Relaxed point defects in AlH3 (Fd-3m)

Each is one defect in a periodic cell, named by the atoms that it adds and removes. Nearby atoms may have rearranged, and its site needn't be the most stable one. Unless it was free, the lattice is the bulk crystal's, which may come from another functional.

Be in place of one Al atom (Al23BeH72, charge -1), relaxed in r2SCAN:
96
Lattice="9.0023 -4.5011 4.5011 9.0023 4.5011 -4.5011 4.5011 9.0023 4.5011" pbc="T T T"
H 10.064 3.903 -3.455
Al 11.173 4.465 -2.344
Al 13.504 2.249 -2.248
H 10.123 5.617 -1.633
H 3.359 1.621 -1.164
H 12.337 5.08 -1.169
H 9.581 7.844 -1.176
H 12.377 1.621 -1.118
H 5.1 3.371 -1.103
H 10.609 3.353 -1.147
H 14.119 3.384 -1.129
H 7.853 6.119 -1.141
H 12.396 10.62 -1.117
H 10.124 1.121 -0.623
H 14.611 5.652 -0.638
Al 9.005 0 0.007
Al 11.244 2.26 -0.013
Al 4.476 4.495 0.043
Al 13.468 4.521 -0.035
Al 6.755 6.749 -0.005
Al 11.339 11.319 0.034
H 3.334 3.347 0.581
H 12.361 3.387 0.617
H 7.89 7.885 0.589
H 12.457 12.432 0.586
H 10.137 -0.612 1.119
H 2.883 1.114 1.109
H 8.383 1.13 1.131
H 11.865 1.141 1.131
H 17.419 1.057 1.051
H 10.119 2.88 1.121
H 14.597 3.909 1.104
H 7.4 5.624 1.13
H 12.869 5.647 1.109
H 16.368 5.618 1.109
H 14.634 7.379 1.131
H 10.141 8.363 1.119
H 5.631 3.874 1.156
H 11.9 10.129 1.158
H 3.371 -1.155 1.617
H 12.392 -1.109 1.613
H 7.881 3.378 1.646
H 16.85 3.356 1.591
H 12.391 7.878 1.643
Al 17.972 2.169 2.165
Al 15.754 4.481 2.231
Al 11.252 9.005 2.25
Al 9.006 11.252 2.247
Al 11.263 0 2.258
Al 9.008 2.255 2.256
Al 6.763 4.524 2.267
Al 13.507 6.749 2.254
Al 4.54 6.829 2.326
H 10.128 1.131 2.871
H 5.666 5.65 2.9
H 14.634 5.623 2.859
H 10.12 10.112 2.886
H 19.132 10.146 2.886
H 10.618 -1.124 3.349
H 16.889 5.122 3.342
H 12.376 0.636 3.386
H 7.881 1.63 3.38
H 6.144 3.393 3.394
H 9.644 3.365 3.392
H 15.115 3.374 3.36
H 7.917 5.103 3.393
H 12.392 6.125 3.387
H 5.089 7.948 3.434
H 10.649 7.867 3.38
H 14.13 7.87 3.385
H 19.626 7.873 3.384
H 12.374 9.616 3.396
H 10.056 -3.432 3.903
H 14.623 1.111 3.907
H 10.148 5.623 3.887
H 19.189 5.639 3.917
Al 11.175 -2.326 4.46
Al 6.754 2.255 4.503
Al 9.041 4.489 4.536
Al 18.043 4.497 4.456
Al 11.266 6.745 4.522
H 7.897 3.36 5.139
H 12.387 7.88 5.138
H 10.124 -1.625 5.617
H 14.656 2.879 5.629
H 8.389 5.619 5.633
H 17.417 5.628 5.596
H 10.132 7.381 5.627
H 12.934 1.148 5.675
H 10.17 3.921 5.667
H 11.897 5.646 5.651
H 19.155 7.376 5.656
H 12.383 3.379 6.127
Al 11.332 4.53 6.841
H 12.434 5.094 7.958
Be 13.5 4.497 8.998

Be in place of one Al atom (Al23BeH72, charge +1), loosely relaxed in r2SCAN:
96
Lattice="9.0023 -4.5011 4.5011 9.0023 4.5011 -4.5011 4.5011 9.0023 4.5011" pbc="T T T"
H 10.228 3.551 -3.395
Al 11.244 4.371 -2.306
Al 4.535 2.29 -2.202
Al 9.126 6.907 -2.076
H 9.92 5.442 -1.897
H 7.884 6.151 -1.196
H 3.328 1.571 -1.133
H 12.43 1.56 -1.131
H 10.642 3.303 -1.139
H 14.14 3.324 -1.129
H 5.105 3.398 -1.071
H 12.314 5.056 -1.132
H 12.45 10.707 -1.084
H 9.827 7.893 -0.98
H 14.615 5.601 -0.654
H 10.181 1.058 -0.631
H 15.93 1.716 -0.21
Al 2.187 2.154 0.001
Al 11.281 2.187 0.005
Al 13.502 4.473 -0.017
Al 9.056 9.1 0.063
Al 11.38 11.373 0.052
H 12.57 12.717 0.324
H 16.101 1.74 0.541
H 3.318 3.343 0.608
H 12.401 3.327 0.609
H 7.934 7.894 0.586
H 10.15 -0.683 1.126
H 2.827 1.074 1.145
H 8.389 1.076 1.099
H 10.134 2.829 1.098
H 5.593 3.869 1.118
H 14.666 3.883 1.113
H 7.398 5.614 1.083
H 12.889 5.612 1.111
H 16.422 5.602 1.088
H 14.653 7.35 1.099
H 11.885 1.085 1.159
H 10.168 8.448 1.166
H 11.987 10.254 1.194
H 3.442 -1.161 1.588
H 7.873 3.343 1.565
H 12.408 7.9 1.614
H 12.395 -1.125 1.679
H 16.96 3.357 1.678
Al 8.994 2.21 2.203
Al 6.756 4.462 2.196
Al 15.783 4.53 2.241
Al 13.52 6.742 2.226
Al 11.226 -0.036 2.277
Al 4.622 6.769 2.325
Al 11.315 9.045 2.269
H 19.181 10.055 2.817
H 10.088 1.077 2.877
H 5.658 5.568 2.87
H 14.661 5.633 2.866
H 10.175 10.173 2.887
H 7.864 1.602 3.329
H 6.137 3.358 3.341
H 9.614 3.362 3.303
H 7.874 5.143 3.3
H 10.561 -1.235 3.368
H 12.308 0.615 3.427
H 15.196 3.391 3.36
H 16.974 5.13 3.352
H 12.397 6.098 3.365
H 5.456 7.81 3.381
H 14.148 7.838 3.365
H 10.659 7.896 3.37
H 19.684 7.915 3.376
H 12.433 9.623 3.392
H 14.596 1.149 3.91
H 10.153 5.591 3.858
H 19.224 5.693 3.967
H 9.835 -3.539 4.204
Al 8.968 4.485 4.393
Al 13.444 0.016 4.544
Al 6.753 2.225 4.455
Al 15.759 2.26 4.503
Al 11.274 6.744 4.469
Be 4.983 8.55 4.503
Al 13.543 8.954 4.499
H 7.893 3.353 5.066
H 12.412 7.828 5.121
H 10.138 3.688 5.469
H 10.105 -1.665 5.644
H 14.649 2.907 5.626
H 8.427 5.558 5.604
H 17.405 5.706 5.647
H 10.161 7.307 5.625
H 12.885 1.199 5.671
H 11.869 5.596 5.663
H 19.241 7.469 5.684
H 12.571 3.582 6.409
Al 11.118 4.38 6.572
Al 9.015 6.714 6.734

Be in place of one Al atom (Al23BeH72, atomic moments summing to 0.3 μB), loosely relaxed in r2SCAN:
96
Lattice="9.0023 -4.5011 4.5011 9.0023 4.5011 -4.5011 4.5011 9.0023 4.5011" pbc="T T T"
H 10.245 3.587 -3.496
Al 11.212 4.387 -2.348
H 9.857 5.435 -1.988
H 3.295 1.551 -1.187
H 12.279 5.105 -1.154
H 7.815 6.147 -1.244
H 12.4 1.635 -1.113
H 5.094 3.33 -1.094
H 10.608 3.351 -1.143
H 14.128 3.417 -1.125
H 9.716 7.833 -1.088
H 12.428 10.613 -1.117
H 10.148 1.128 -0.621
H 14.603 5.678 -0.634
Al 9.016 0.013 0
H 16.515 1.227 0.029
Al 11.271 2.243 0.009
Al 4.458 4.446 0.03
Al 13.475 4.543 -0.03
Al 9.042 9.034 0.01
Al 11.362 11.323 0.016
H 12.593 12.53 0.398
H 3.301 3.29 0.562
H 12.372 3.4 0.615
H 7.906 7.859 0.555
H 16.619 1.404 0.82
H 10.143 -0.634 1.103
H 2.796 1.089 1.108
H 8.403 1.131 1.133
H 10.148 2.866 1.139
H 5.625 3.84 1.128
H 14.628 3.936 1.102
H 7.401 5.594 1.065
H 12.874 5.668 1.112
H 16.386 5.654 1.131
H 14.645 7.402 1.125
H 10.155 8.393 1.133
H 11.883 1.12 1.153
H 11.942 10.197 1.169
H 3.449 -1.127 1.614
H 12.385 -1.139 1.629
H 7.909 3.362 1.621
H 16.894 3.437 1.617
H 12.406 7.923 1.614
Al 6.786 4.486 2.229
Al 15.74 4.545 2.248
Al 13.513 6.785 2.244
Al 4.544 -2.246 2.265
Al 11.239 -0.033 2.252
Al 9.025 2.241 2.267
Al 17.996 2.358 2.266
Al 4.54 6.735 2.255
Al 11.281 9.027 2.261
Al 9.007 11.245 2.252
H 5.648 5.581 2.833
H 10.116 1.082 2.892
H 14.639 5.665 2.887
H 10.122 10.119 2.879
H 19.179 10.184 2.928
H 10.553 -1.239 3.308
H 15.129 3.387 3.343
H 5.372 7.791 3.292
H 12.336 0.568 3.401
H 7.885 1.629 3.384
H 6.156 3.39 3.373
H 9.66 3.356 3.403
H 7.92 5.108 3.359
H 16.926 5.122 3.358
H 12.408 6.15 3.375
H 10.666 7.884 3.372
H 14.139 7.905 3.366
H 19.667 7.889 3.405
H 12.389 9.658 3.393
H 14.598 1.086 3.878
H 10.173 5.629 3.888
H 19.201 5.637 3.93
H 9.858 -3.561 4.091
Al 11.141 -2.37 4.445
Be 4.905 8.542 4.407
Al 15.731 2.232 4.467
Al 6.765 2.274 4.499
Al 9.049 4.507 4.52
Al 11.289 6.764 4.518
H 7.914 3.38 5.133
H 12.401 7.901 5.13
H 10.041 -1.644 5.553
H 12.872 1.096 5.642
H 14.632 2.849 5.585
H 8.416 5.639 5.63
H 17.391 5.641 5.613
H 10.162 7.394 5.631
H 10.198 3.941 5.671
H 11.959 5.682 5.686
H 19.209 7.394 5.673
H 12.444 3.394 6.19
Al 11.326 4.558 6.823
